Relaxed point defects in CsSrCl3 (Pnma)

Each is one defect in a periodic cell, named by the atoms that it adds and removes. Nearby atoms may have rearranged, and its site needn't be the most stable one. Unless it was free, the lattice is the bulk crystal's, which may come from another functional.

One interstitial Sr atom (Cl36Cs12Sr13, charge -1, atomic moments summing to 0.3 μB), relaxed in r2SCAN+rVV10:
61
Lattice="7.9633 0 -7.7741 0 -11.1971 0 -7.9633 0 -15.5482" pbc="T T T"
Cl -1.611 -10.953 -21.081
Cl -1.589 -5.832 -21.062
Cs 0.202 -8.403 -19.494
Sr -3.916 -5.545 -19.483
Sr -3.918 -0.05 -19.477
Cs -0.285 -2.817 -19.133
Cl 1.42 -5.572 -17.753
Cl 1.393 -0.058 -17.77
Cl -2.352 -5.116 -17.177
Cl -2.357 -0.524 -17.18
Cl -1.144 -8.416 -16.271
Cs -4.569 -8.387 -16.237
Cs 3.505 -2.82 -15.678
Sr -7.915 -5.557 -15.559
Sr -7.916 -0.025 -15.563
Sr -0.085 -11.046 -15.343
Sr -0.08 -5.786 -15.342
Cs -3.939 -2.826 -15.172
Cl -7.491 -2.79 -15.088
Cl 0.099 -2.815 -15.128
Cl 2.579 -10.982 -14.083
Cl 2.562 -5.835 -14.038
Cl -5.717 -10.635 -13.871
Cl -5.701 -6.129 -13.883
Cl -2.127 -5.32 -13.387
Cl -2.18 -0.302 -13.425
Sr -2.042 -8.42 -13.286
Cl 4.347 -2.794 -12.272
Sr 4.159 -5.546 -11.718
Cl -4.544 -2.82 -11.653
Sr 4.15 -0.039 -11.74
Cs -0.472 -2.782 -11.586
Sr -4.182 -5.621 -11.494
Sr -4.201 -0.019 -11.492
Cl 4.64 -8.393 -11.327
Cs 1.277 -8.353 -11.208
Cl -4.138 -8.419 -11.049
Cl 1.81 -5.057 -10.104
Cl 1.811 -0.483 -10.112
Cl 5.717 -5.077 -9.378
Cl 5.724 -0.502 -9.401
Cl -2.331 -5.201 -9.337
Cl -2.346 -0.432 -9.337
Cl 0.048 -8.385 -7.925
Sr 0.075 -5.54 -7.857
Cs 3.632 -2.777 -7.91
Sr 0.063 -0.033 -7.871
Cs -3.485 -8.393 -7.611
Cs 4.395 -8.403 -7.637
Cl 0.177 -2.786 -7.309
Cl 2.434 -10.936 -6.295
Cl 2.457 -5.847 -6.309
Cl -1.426 -10.994 -5.475
Cl -1.419 -5.775 -5.462
Cl 3.885 -2.797 -4.466
Cs 0.365 -8.392 -4.159
Cl 4.021 -8.395 -3.987
Cs -0.111 -2.783 -3.822
Cl 1.669 -5.535 -2.363
Cl 1.668 -0.039 -2.363
Cl -0.186 -8.388 -0.538

One interstitial Sr atom (Cl36Cs12Sr13, charge +1, atomic moments summing to 0.3 μB), relaxed in r2SCAN+rVV10:
61
Lattice="7.9633 0 -7.7741 0 -11.1971 0 -7.9633 0 -15.5482" pbc="T T T"
Cl 0.164 -2.809 -22.859
Cl -1.294 -10.454 -21.096
Cl -1.301 -6.365 -21.091
Sr -3.797 -5.58 -19.612
Sr -3.791 -0.039 -19.617
Cs -0.025 -2.817 -19.38
Cl -4.115 -8.41 -19.152
Cs -0.838 -8.4 -18.221
Cl 1.43 -5.576 -17.876
Cl 1.428 -0.044 -17.89
Cl -2.298 -0.202 -17.151
Cl -2.308 -5.418 -17.141
Cs -4.161 -2.809 -15.651
Cs -3.477 -8.421 -15.401
Sr 0.019 -5.584 -15.394
Cs 3.916 -2.814 -15.421
Sr 0.026 -0.045 -15.402
Cl 0.294 -8.414 -15.11
Cl -0.047 -2.814 -15.021
Cl -5.611 -11.056 -14.095
Cl 2.515 -11.142 -14.058
Cl -5.615 -5.792 -14.102
Cl 2.51 -5.678 -14.055
Sr -6.805 -8.421 -13.497
Cl -1.752 -10.971 -13.179
Cl -1.755 -5.861 -13.171
Cl -4.233 -2.822 -12.012
Cl 4.256 -2.811 -11.909
Cl -4.425 -8.421 -11.709
Cs 0.234 -8.415 -11.64
Sr -4.12 -5.604 -11.603
Sr 3.983 -5.61 -11.649
Sr -4.113 -0.04 -11.604
Sr 3.986 -0.012 -11.65
Cs -0.558 -2.814 -11.488
Cl 3.783 -8.41 -11.31
Cl 1.537 -5.268 -10.186
Cl 1.538 -0.352 -10.187
Cl -2.455 -5.441 -9.331
Cl -2.448 -0.189 -9.332
Cl 5.468 -5.343 -9.239
Cl 5.472 -0.275 -9.24
Cl -0.117 -8.412 -8.144
Cs 3.44 -2.81 -8.076
Sr -0.022 -11.196 -7.822
Cs 4.347 -8.406 -7.751
Sr -0.026 -5.627 -7.824
Cs -3.748 -8.41 -7.581
Cl -0.159 -2.813 -7.558
Cl 2.398 -10.978 -6.292
Cl 2.391 -5.84 -6.287
Cl -1.574 -10.916 -5.427
Cl -1.578 -5.9 -5.429
Cl 4.542 -2.811 -4.649
Cs 0.475 -8.405 -4.201
Cs -0.217 -2.81 -4.08
Cl 1.801 -5.135 -2.461
Cl 1.807 -0.485 -2.465
Cl -0.048 -8.405 -0.711
Sr 0.019 -5.516 -0.259
Sr 0.027 -0.103 -0.266

One Cs vacancy (Cl36Cs11Sr12, charge +1), loosely relaxed in r2SCAN+rVV10:
59
Lattice="7.9633 0 -7.7741 0 -11.1971 0 -7.9633 0 -15.5482" pbc="T T T"
Cl -1.724 -5.942 -21.153
Cl -1.68 -11.002 -21.043
Cs -0.58 -2.865 -19.199
Cl -4.264 -8.466 -19.029
Cl 1.799 -4.921 -17.78
Cl 1.658 -0.642 -17.844
Cl -2.222 -5.364 -17.26
Cl -2.378 -0.268 -17.172
Cs -4.116 -2.903 -15.911
Cl 0.239 -8.392 -15.8
Cs -3.345 -8.288 -15.702
Sr -0.026 -11.184 -15.592
Sr 0.085 -5.591 -15.576
Cs 3.647 -2.822 -15.534
Cl -7.268 -8.667 -15.372
Sr -7.789 -5.611 -15.418
Cl -0.135 -2.788 -15.072
Cl -7.46 -2.846 -14.759
Cl -5.186 -5.723 -14.328
Cl 2.303 -10.989 -13.939
Cl 2.359 -5.837 -13.851
Cl -1.938 -10.561 -13.402
Cl -6.14 -8.732 -13.297
Cl -1.607 -6.052 -13.239
Cl -3.71 -2.697 -12.451
Cl 4.224 -2.872 -12.056
Cs 0.501 -8.433 -11.877
Sr -4.019 -5.455 -11.784
Sr 3.968 -0.089 -11.661
Sr 4.09 -5.659 -11.589
Cs -0.227 -2.985 -11.63
Sr -4.024 -0.059 -11.602
Cl -4.953 -8.433 -11.389
Cl 4.018 -8.479 -11.175
Cl 1.569 -0.412 -10.15
Cl 1.764 -5.324 -10.004
Cl -2.39 -5.319 -9.463
Cl 5.828 -5.431 -9.325
Cl 5.517 -0.43 -9.28
Cl -2.503 -0.185 -9.3
Cl -0.183 -8.444 -8.379
Sr -0.057 -5.666 -7.858
Cs 3.575 -2.981 -7.82
Sr 7.808 -0.269 -7.768
Sr -0.04 -0.027 -7.834
Cs 4.28 -8.413 -7.607
Cs -3.703 -8.401 -7.492
Cl 0.007 -2.845 -7.452
Cl 2.268 -10.884 -6.205
Cl 2.238 -6.007 -6.18
Cl -1.647 -10.91 -5.48
Cl -1.641 -6.025 -5.53
Cl 3.826 -2.865 -4.247
Cs 0.308 -8.438 -4.07
Cs -0.187 -2.919 -3.983
Sr 3.967 -5.698 -3.926
Sr 3.924 -0.036 -3.916
Cl 1.582 -5.448 -2.337
Cl 1.605 -0.376 -2.191

One Cs vacancy (Cl36Cs11Sr12, atomic moments summing to 0.8 μB), relaxed in r2SCAN+rVV10:
59
Lattice="7.9633 0 -7.7741 0 -11.1971 0 -7.9633 0 -15.5482" pbc="T T T"
Sr -0.04 -11.082 -23.174
Cl -1.919 -5.583 -21.236
Cl -1.816 -11.015 -21.034
Sr -4.029 -11.152 -19.329
Cs -0.549 -2.827 -19.283
Cl -4.249 -8.374 -18.917
Cl 1.782 -5.011 -17.825
Cl 1.799 -0.763 -17.751
Cl -2.254 -5.325 -17.233
Cl -2.292 -0.356 -17.103
Cs -4.269 -2.918 -15.892
Cl 0.266 -8.448 -15.779
Cs -3.295 -8.374 -15.592
Sr 0.082 -5.632 -15.611
Cs 3.689 -2.925 -15.588
Sr 0.084 -0.064 -15.563
Sr -7.932 -5.528 -15.495
Cl 0.047 -2.854 -14.993
Cl -7.597 -2.688 -14.88
Cl -5.373 -5.909 -14.326
Cl 2.365 -10.953 -13.859
Cl 2.357 -5.905 -13.889
Cl -5.656 -10.026 -13.606
Cl -1.67 -10.793 -13.276
Cl -1.626 -6.086 -13.302
Cl -3.745 -2.848 -12.476
Cl 4.218 -2.808 -12.193
Cs 0.514 -8.423 -11.899
Sr -4.063 -5.595 -11.852
Cl -4.711 -8.543 -11.616
Sr 4.05 -5.587 -11.612
Cs -0.291 -2.875 -11.575
Sr -3.944 -0.187 -11.64
Sr 4.042 -0.039 -11.577
Cl 3.957 -8.411 -11.078
Cl 1.722 -5.215 -10.018
Cl 1.724 -0.497 -9.984
Cl -2.37 -5.396 -9.544
Cl 5.756 -5.013 -9.432
Cl -2.341 -0.414 -9.358
Cl 5.729 -0.479 -9.318
Cl -0.182 -8.455 -8.451
Cl 7.688 -8.326 -8.297
Sr -0.065 -5.662 -7.849
Sr -0.002 -0.023 -7.766
Cs 3.653 -2.855 -7.678
Cs -3.71 -8.444 -7.603
Cs 4.296 -8.396 -7.562
Cl -0.012 -2.851 -7.307
Cl 2.197 -6.019 -6.151
Cl 2.23 -10.836 -6.051
Cl -1.754 -6.122 -5.614
Cl -1.657 -10.762 -5.483
Cl 3.793 -2.774 -4.14
Cs 0.266 -8.346 -3.916
Sr 3.893 -5.612 -3.88
Cs -0.24 -2.659 -3.796
Cl 1.528 -5.216 -2.354
Cl 1.744 -0.289 -1.998

One Cs vacancy (Cl72Cs23Sr24, charge -1), relaxed in r2SCAN+rVV10:
119
Lattice="7.9633 11.1971 -7.7741 7.9633 -11.1971 -7.7741 -15.9266 0 -7.7741" pbc="T T T"
Cl -1.723 0.278 -21.113
Sr 3.917 0.027 -19.466
Cs -0.418 -2.795 -19.385
Cl -4.22 2.8 -18.876
Cl 9.597 -0.396 -17.854
Cl 1.722 -0.604 -17.777
Cl -2.344 -5.22 -17.166
Cl 5.612 -0.4 -17.169
Cl -2.372 -0.409 -17.132
Cl -2.375 6.002 -17.128
Cl 7.825 2.799 -16.071
Cs -4.367 -2.795 -15.665
Cl -0.056 2.798 -15.74
Cs -4.369 8.391 -15.663
Sr -0.011 -5.593 -15.564
Cs 3.601 -2.806 -15.647
Sr 0.008 -0.014 -15.594
Sr 7.935 0.001 -15.568
Sr 0.008 5.61 -15.593
Sr -7.933 -11.165 -15.547
Cs -3.574 -8.399 -15.462
Sr -7.933 -5.631 -15.547
Cs 4.322 2.798 -15.509
Cs -3.558 2.799 -15.449
Cl -7.87 -2.793 -15.085
Cl -7.87 8.392 -15.085
Cl 0.093 -2.811 -15.025
Cl 8.054 -2.799 -15.042
Cl -5.456 -10.964 -14.158
Cl -5.456 -5.833 -14.158
Cl 2.345 -5.996 -13.993
Cl -5.632 0.424 -13.985
Cl 2.364 0.352 -13.984
Cl 10.264 0.417 -13.965
Cl -5.633 5.172 -13.983
Cl 2.365 5.245 -13.983
Cl 6.316 -6.001 -13.274
Cl -9.689 -5.882 -13.339
Cl -1.64 0.292 -13.256
Cl -9.604 0.396 -13.256
Cl 6.311 0.398 -13.254
Cl -9.604 5.198 -13.256
Cl 6.31 5.203 -13.254
Cl -1.638 5.306 -13.254
Cl -1.634 -5.915 -13.25
Cl -3.908 -2.804 -12.188
Cl 4.078 -2.804 -12.181
Cl 11.982 -2.801 -12.161
Cl -3.91 8.401 -12.188
Cl 4.079 8.401 -12.179
Cs 0.348 2.798 -11.877
Cs 0.28 -8.4 -11.763
Cs -7.576 2.797 -11.759
Cs 8.315 2.8 -11.771
Sr -4.046 -5.628 -11.692
Sr 3.973 -5.609 -11.674
Sr -3.995 -0.013 -11.683
Sr 3.972 -0.004 -11.667
Sr 11.936 0.021 -11.67
Sr -3.995 5.611 -11.684
Sr 3.973 5.601 -11.666
Sr 11.935 5.579 -11.669
Cs -8.382 -2.806 -11.611
Cs -0.427 -2.817 -11.575
Cs 7.567 -2.796 -11.569
Cs -0.428 8.414 -11.574
Cl -3.724 -8.399 -11.207
Cl -12.024 2.799 -11.16
Cl -4.035 2.799 -11.2
Cl 3.823 -8.399 -11.134
Cl 3.847 2.798 -11.144
Cl 1.635 -5.205 -10.08
Cl 9.569 -5.219 -10.144
Cl -6.358 -0.361 -10.118
Cl 1.628 -0.419 -10.096
Cl 9.572 -0.389 -10.098
Cl -6.358 5.958 -10.118
Cl 1.629 6.016 -10.095
Cl 9.571 5.985 -10.097
Cl -6.243 -4.997 -10.003
Cl -2.351 -5.199 -9.394
Cl 5.658 -5.194 -9.413
Cl -10.307 -0.387 -9.392
Cl -2.365 -0.366 -9.361
Cl 5.599 -0.376 -9.35
Cl -2.366 5.966 -9.361
Cl 5.6 5.973 -9.35
Cl 7.861 -8.398 -8.44
Cl -8.074 2.797 -8.282
Cl -0.093 2.8 -8.345
Cl 7.844 2.799 -8.309
Cs -4.362 -2.795 -7.871
Cs 3.618 -2.841 -7.862
Cs 3.619 8.441 -7.863
Sr -0.028 -5.599 -7.794
Sr -7.975 -0.009 -7.79
Sr 0.001 0.003 -7.798
Sr 7.958 0.003 -7.79
Sr 0 5.597 -7.798
Sr 7.958 5.595 -7.789
Cs 4.395 -8.397 -7.661
Cs -3.596 2.798 -7.714
Cs 4.386 2.799 -7.685
Cl 0.091 -2.798 -7.267
Cl -7.871 -2.79 -7.248
Cl 2.302 -6.008 -6.192
Cl -5.619 0.394 -6.22
Cl 2.355 0.406 -6.222
Cl 2.355 5.195 -6.224
Cl -9.599 0.312 -5.478
Cl -1.648 0.403 -5.5
Cl 4.016 -2.796 -4.385
Cs 0.417 2.799 -4.056
Sr -3.991 0.008 -3.901
Sr 3.969 0.002 -3.902
Sr 3.969 5.597 -3.903
Cs -0.395 -2.803 -3.793
Cl 1.606 -0.38 -2.369
Cl -2.306 -0.4 -1.638

One Sr vacancy (Cl36Cs12Sr11, charge -2), loosely relaxed in r2SCAN+rVV10:
59
Lattice="7.9633 0 -7.7741 0 -11.1971 0 -7.9633 0 -15.5482" pbc="T T T"
Sr -0.011 -5.569 -23.286
Cl -1.702 -10.813 -20.998
Cl -1.521 -5.815 -20.851
Cs 0.418 -8.506 -19.772
Cs -0.109 -2.449 -19.828
Cl 1.61 -5.118 -17.862
Cl 1.72 -0.425 -17.686
Cl -2.433 -0.343 -17.045
Cl -2.618 -5.225 -16.939
Cl -0.271 -8.385 -16.134
Cs -4.335 -8.675 -15.708
Cs 3.543 -2.869 -15.704
Cs -4.71 -2.599 -15.666
Cl -7.837 -8.373 -15.593
Sr -0.133 -5.584 -15.614
Sr -0.083 -11.171 -15.526
Cl 0.127 -2.789 -14.952
Cl 2.328 -5.995 -14.067
Cl 2.306 -10.687 -14.015
Cl -5.551 -5.799 -13.968
Cl -5.738 -11.062 -13.712
Cl -1.538 -10.889 -13.083
Cl -1.526 -5.891 -13.112
Cl 4.194 -2.833 -12.266
Cl -3.889 -2.814 -12.084
Cs 0.443 -8.374 -11.81
Sr 4.012 -5.625 -11.753
Sr 3.959 -0.034 -11.738
Sr -3.962 -5.609 -11.627
Sr -3.951 -0.004 -11.59
Cs -0.43 -2.851 -11.531
Cl 3.907 -8.417 -11.252
Cl -4.086 -8.396 -11.071
Cl 1.614 -5.283 -10.213
Cl 1.594 -0.415 -10.193
Cl 5.684 -0.146 -9.557
Cl 5.619 -5.48 -9.417
Cl -2.271 -5.247 -9.31
Cl -2.322 -0.48 -9.275
Cl -0.035 -8.442 -8.379
Cs 4.111 -2.661 -7.774
Sr 0.087 -0.06 -7.793
Cs -3.492 -8.394 -7.655
Sr 0.166 -5.638 -7.745
Cl 7.721 -2.771 -7.657
Cs 4.638 -8.591 -7.621
Cl 0.216 -2.845 -7.193
Cl 2.684 -5.839 -6.447
Cl 2.458 -10.964 -6.306
Cl -1.669 -10.811 -5.591
Cl -1.581 -6.185 -5.523
Cl 4.154 -2.765 -4.294
Sr 3.967 -11.158 -3.882
Sr 3.968 -5.554 -3.886
Cl 3.621 -8.343 -3.612
Cs -0.325 -2.533 -3.469
Cs -0.079 -8.666 -3.392
Cl 1.55 -5.263 -2.368
Cl 1.738 -0.166 -2.167

One Sr vacancy (Cl36Cs12Sr11), loosely relaxed in r2SCAN+rVV10:
59
Lattice="7.9633 0 -7.7741 0 -11.1971 0 -7.9633 0 -15.5482" pbc="T T T"
Cl -1.829 -6.224 -20.972
Cl -1.503 -11.037 -20.411
Cs 0.566 -8.408 -19.5
Sr -4.062 -5.66 -19.281
Cs -0.485 -2.948 -19.321
Cl -4.265 -8.456 -18.869
Cl 1.682 -5.238 -17.89
Cl 1.677 -0.479 -17.886
Cl -2.515 -0.517 -17.077
Cl -2.412 -5.155 -17.046
Cl -0.12 -8.438 -16.075
Cs 3.645 -2.808 -15.818
Sr -0.077 -0.078 -15.663
Sr -0.007 -5.61 -15.608
Cs -5.166 -2.364 -15.615
Cs -3.585 -8.38 -15.428
Cl 0.287 -2.833 -14.999
Cl 2.373 -10.783 -14.187
Cl 2.378 -6.077 -14.084
Cl -5.772 -6.048 -13.961
Cl -5.618 -10.602 -13.898
Cl -1.568 -5.98 -13.255
Cl -1.5 -10.886 -13.219
Cl -3.862 -2.784 -12.256
Cl 4.352 -2.816 -12.252
Sr 3.992 -0.032 -11.994
Cs 0.442 -8.398 -11.9
Sr -3.977 -5.579 -11.785
Sr 4.018 -5.629 -11.825
Sr -3.947 -11.174 -11.729
Cs -0.368 -2.816 -11.581
Cl 4.049 -8.479 -11.324
Cl -3.876 -8.365 -11.176
Cl 1.726 -5.321 -10.169
Cl 1.931 -0.459 -10.117
Cl 5.545 -5.355 -9.472
Cl -2.313 -5.224 -9.47
Cl -2.21 -0.367 -9.424
Cl 7.269 -8.472 -8.55
Cl 0.193 -8.42 -8.363
Cs 3.87 -8.103 -7.87
Sr 0.02 -5.608 -7.907
Sr 0.172 -0.028 -7.878
Cs -3.454 -8.394 -7.794
Sr 7.756 -5.625 -7.683
Cs 3.837 -2.901 -7.748
Cl 0.22 -2.821 -7.501
Cl 7.389 -2.885 -7.232
Cl 6.84 -9.814 -6.744
Cl 2.621 -10.935 -6.399
Cl 2.179 -5.788 -6.041
Cl -1.526 -10.869 -5.597
Cl -1.635 -6.063 -5.644
Cl 3.862 -2.86 -4.28
Cs 0.304 -8.426 -4.028
Cs -0.082 -3.049 -4.047
Sr 3.72 -0.054 -3.774
Cl 1.233 -0.322 -2.531
Cl 1.496 -5.445 -2.188

One Sr vacancy (Cl36Cs12Sr11, charge +2), loosely relaxed in r2SCAN+rVV10:
59
Lattice="7.9633 0 -7.7741 0 -11.1971 0 -7.9633 0 -15.5482" pbc="T T T"
Cl 0.131 -1.795 -22.462
Cl -1.784 -6.295 -21.159
Sr -3.947 -5.612 -19.409
Cs 0.317 -8.297 -19.257
Cl -4.025 -8.486 -19.125
Cs -0.284 -2.864 -19.029
Cl 1.517 -0.175 -17.897
Cl 1.645 -5.326 -17.734
Cl -2.328 -0.359 -17.239
Cl -2.334 -5.214 -17.108
Cl -0.102 -8.331 -15.834
Cs -4.494 -2.768 -15.709
Sr -0.06 -11.15 -15.525
Cs 3.715 -2.743 -15.455
Cs -3.585 -8.308 -15.429
Sr -0.017 -5.521 -15.43
Cl -7.481 -9.545 -15.292
Cl 0.189 -2.726 -15.028
Cl 2.349 -10.745 -14.019
Cl -5.906 -10.661 -13.939
Cl -5.777 -5.918 -13.933
Cl 2.337 -5.89 -13.873
Cl -1.761 -10.785 -13.276
Cl -1.678 -5.862 -13.168
Cl -4.132 -2.687 -12.243
Sr 3.93 -11.095 -11.773
Cs 0.319 -8.351 -11.769
Cl 4.287 -2.707 -11.756
Sr -4.064 -5.486 -11.683
Sr -4.049 -11.111 -11.625
Sr 3.973 -5.552 -11.624
Cs -0.483 -2.749 -11.51
Cl -4.109 -8.308 -11.29
Cl 4.018 -8.362 -11.026
Cl 1.676 -5.271 -9.972
Cl 1.712 -0.311 -10.043
Cl -2.45 -5.174 -9.374
Cl -2.41 -0.251 -9.358
Cl 5.65 -5.175 -9.254
Cl 6.885 -8.712 -8.874
Cl 0.057 -8.347 -8.14
Cl 6.989 -3.226 -7.961
Cs 3.349 -2.819 -7.93
Sr -0.046 -11.154 -7.799
Cs -3.715 -8.265 -7.806
Sr 7.922 -6.192 -7.81
Sr -0.149 -5.542 -7.801
Cs 3.644 -8.051 -7.654
Cl -0.14 -2.747 -7.472
Cl 2.425 -10.956 -6.29
Cl 2.077 -5.562 -5.971
Cl -1.713 -5.994 -5.47
Cl -1.609 -10.867 -5.425
Cl 4.345 -2.819 -4.536
Cs 0.453 -8.419 -4.252
Cs -0.141 -3.068 -4.014
Sr 3.715 -0.134 -3.769
Cl 1.476 -0.654 -2.285
Cl 1.663 -5.519 -2.185

One Sr vacancy (Cl36Cs12Sr11, charge -1, atomic moments summing to 0.8 μB), relaxed in r2SCAN+rVV10:
59
Lattice="7.9633 0 -7.7741 0 -11.1971 0 -7.9633 0 -15.5482" pbc="T T T"
Sr -0.012 -5.572 -23.301
Cl -1.644 -10.863 -21.014
Cl -1.534 -5.841 -20.893
Cs -0.114 -2.582 -19.754
Cs 0.411 -8.46 -19.676
Cl -4.247 -8.363 -19.111
Cl 1.585 -5.124 -17.866
Cl 1.663 -0.372 -17.755
Cl -2.445 -0.315 -17.056
Cl -2.615 -5.269 -16.945
Cl -0.318 -8.382 -16.138
Cs 3.522 -2.834 -15.685
Cs -4.635 -2.626 -15.662
Cs -4.07 -8.526 -15.607
Cl -7.767 -8.401 -15.599
Sr -0.124 -5.587 -15.592
Sr -0.072 -11.161 -15.533
Cl 0.073 -2.78 -15.004
Cl 2.321 -10.737 -14.001
Cl 2.315 -6.024 -14.045
Cl -5.59 -5.734 -13.955
Cl -5.773 -10.999 -13.796
Cl -1.611 -10.828 -13.152
Cl -1.568 -5.911 -13.129
Cl 4.188 -2.851 -12.237
Cl -3.931 -2.777 -12.122
Cs 0.437 -8.383 -11.793
Sr 3.995 -5.645 -11.737
Sr 3.986 -0.055 -11.719
Sr -3.978 -11.174 -11.607
Sr -3.971 -5.576 -11.612
Cs -0.431 -2.832 -11.562
Cl 3.951 -8.448 -11.197
Cl -4.101 -8.371 -11.102
Cl 1.616 -5.261 -10.188
Cl 1.643 -0.457 -10.152
Cl 5.732 -0.214 -9.486
Cl 5.615 -5.503 -9.391
Cl -2.294 -5.216 -9.302
Cl -2.316 -0.47 -9.314
Cl -0.014 -8.437 -8.351
Cs 3.922 -2.742 -7.83
Sr 0.079 -0.053 -7.793
Cs -3.488 -8.407 -7.661
Sr 0.131 -5.629 -7.749
Cl 7.703 -2.745 -7.68
Cs 4.609 -8.563 -7.632
Cl 0.247 -2.835 -7.172
Cl 2.637 -5.864 -6.408
Cl 2.468 -10.944 -6.292
Cl -1.637 -10.829 -5.55
Cl -1.587 -6.137 -5.501
Cl 4.152 -2.77 -4.297
Sr 3.979 -11.168 -3.886
Sr 3.969 -5.565 -3.889
Cs -0.328 -2.618 -3.596
Cs -0.002 -8.586 -3.472
Cl 1.549 -5.281 -2.364
Cl 1.703 -0.188 -2.202

One Sr vacancy (Cl36Cs12Sr11, charge +1, atomic moments summing to 0.8 μB), relaxed in r2SCAN+rVV10:
59
Lattice="7.9633 0 -7.7741 0 -11.1971 0 -7.9633 0 -15.5482" pbc="T T T"
Sr -0.046 -5.575 -23.203
Cl -0.078 -2.759 -22.762
Cl -0.037 -11.019 -22.072
Cl -1.695 -5.901 -20.935
Cs 0.317 -8.293 -19.468
Sr -4.027 -5.615 -19.359
Cs -0.439 -2.902 -19.305
Cl -3.931 -8.446 -19.127
Cl 1.464 -0.268 -18.07
Cl 1.64 -5.225 -17.819
Cl -2.291 -0.446 -17.385
Cl -2.379 -5.151 -17.074
Cl -0.09 -8.351 -15.994
Cs -4.585 -2.674 -15.801
Sr -0.064 -11.194 -15.658
Cs -3.61 -8.285 -15.551
Sr -0.009 -5.532 -15.511
Cs 3.716 -2.848 -15.513
Cl 0.225 -2.745 -14.968
Cl -5.669 -10.834 -14.206
Cl 2.362 -10.79 -14.157
Cl -5.652 -6.002 -13.947
Cl 2.354 -5.945 -13.938
Cl -1.84 -10.74 -13.457
Cl -1.633 -5.945 -13.215
Cl -3.953 -2.766 -12.306
Sr 3.898 -11.19 -11.875
Cs 0.349 -8.421 -11.886
Cl 4.322 -2.79 -11.904
Sr -4.044 -11.19 -11.693
Sr -4.011 -5.55 -11.694
Sr 4.019 -5.644 -11.653
Cs -0.455 -2.863 -11.509
Cl -4.131 -8.379 -11.261
Cl 3.944 -8.47 -11.105
Cl 1.685 -0.434 -10.143
Cl 1.685 -5.268 -10.048
Cl -2.381 -5.225 -9.385
Cl -2.392 -0.392 -9.421
Cl 5.637 -5.359 -9.324
Cl -0.09 -8.418 -8.426
Cl 7.705 -8.452 -7.923
Cs 3.562 -2.897 -7.91
Sr -0.025 -11.196 -7.85
Cs -3.621 -8.308 -7.812
Sr -0.047 -5.647 -7.806
Cs 4.127 -8.128 -7.646
Cl -0.024 -2.817 -7.441
Cl 5.706 -11.165 -6.529
Cl 2.428 -10.902 -6.414
Cl 2.201 -5.8 -6.07
Cl -1.64 -6.09 -5.487
Cl -1.584 -10.854 -5.449
Cl 3.951 -2.843 -4.415
Cs -0.078 -2.961 -3.961
Sr 3.812 -0.052 -3.949
Cs 0.299 -8.475 -3.701
Cl 1.53 -0.345 -2.401
Cl 1.613 -5.434 -2.184

One Sr vacancy (Cl36Cs12Sr11, charge +3, atomic moments summing to 0.8 μB), loosely relaxed in r2SCAN+rVV10:
59
Lattice="7.9633 0 -7.7741 0 -11.1971 0 -7.9633 0 -15.5482" pbc="T T T"
Cl 0.274 -1.786 -22.488
Cl -1.82 -6.314 -21.198
Sr -3.963 -5.622 -19.426
Cs 0.252 -8.285 -19.268
Cl -4.086 -8.476 -19.077
Cs -0.307 -2.881 -19.064
Cl 1.488 -0.163 -17.922
Cl 1.649 -5.352 -17.744
Cl -2.266 -5.293 -17.171
Cl -2.339 -0.35 -17.219
Cl -0.129 -8.347 -15.824
Cs -4.346 -2.887 -15.719
Sr -0.047 -11.164 -15.522
Cs -3.625 -8.314 -15.456
Sr 0.004 -5.538 -15.434
Cs 3.775 -2.761 -15.388
Cl -7.46 -9.568 -15.305
Cl 0.167 -2.741 -15.04
Cl 2.348 -10.731 -14.018
Cl -5.952 -10.728 -13.916
Cl -5.782 -5.927 -13.931
Cl 2.331 -5.926 -13.863
Cl -1.794 -10.767 -13.3
Cl -1.694 -5.874 -13.197
Cl -4.104 -2.696 -12.257
Sr 3.93 -11.094 -11.769
Cs 0.346 -8.354 -11.757
Cl 4.239 -2.708 -11.786
Sr -4.066 -5.489 -11.693
Sr -4.05 -11.136 -11.607
Sr 3.966 -5.549 -11.609
Cs -0.431 -2.759 -11.478
Cl -4.127 -8.32 -11.315
Cl 4.077 -8.358 -11.051
Cl 1.674 -5.274 -9.969
Cl 1.736 -0.293 -10.008
Cl -2.453 -5.187 -9.394
Cl 5.647 -5.112 -9.264
Cl -2.409 -0.246 -9.348
Cl 6.961 -8.687 -8.897
Cl 0.046 -8.348 -8.125
Cl 7.063 -3.171 -7.978
Cs 3.35 -2.815 -7.886
Sr -0.047 -11.152 -7.784
Cs -3.685 -8.265 -7.789
Sr 7.916 -6.118 -7.825
Sr -0.151 -5.542 -7.819
Cs 3.651 -8.067 -7.68
Cl -0.17 -2.748 -7.486
Cl 2.389 -10.957 -6.224
Cl 2.055 -5.567 -5.977
Cl -1.746 -5.928 -5.503
Cl -1.568 -10.937 -5.37
Cl 4.249 -2.801 -4.428
Cs 0.41 -8.352 -4.316
Cs -0.169 -3.062 -4.031
Sr 3.711 -0.096 -3.734
Cl 1.388 -0.591 -2.253
Cl 1.688 -5.439 -2.173
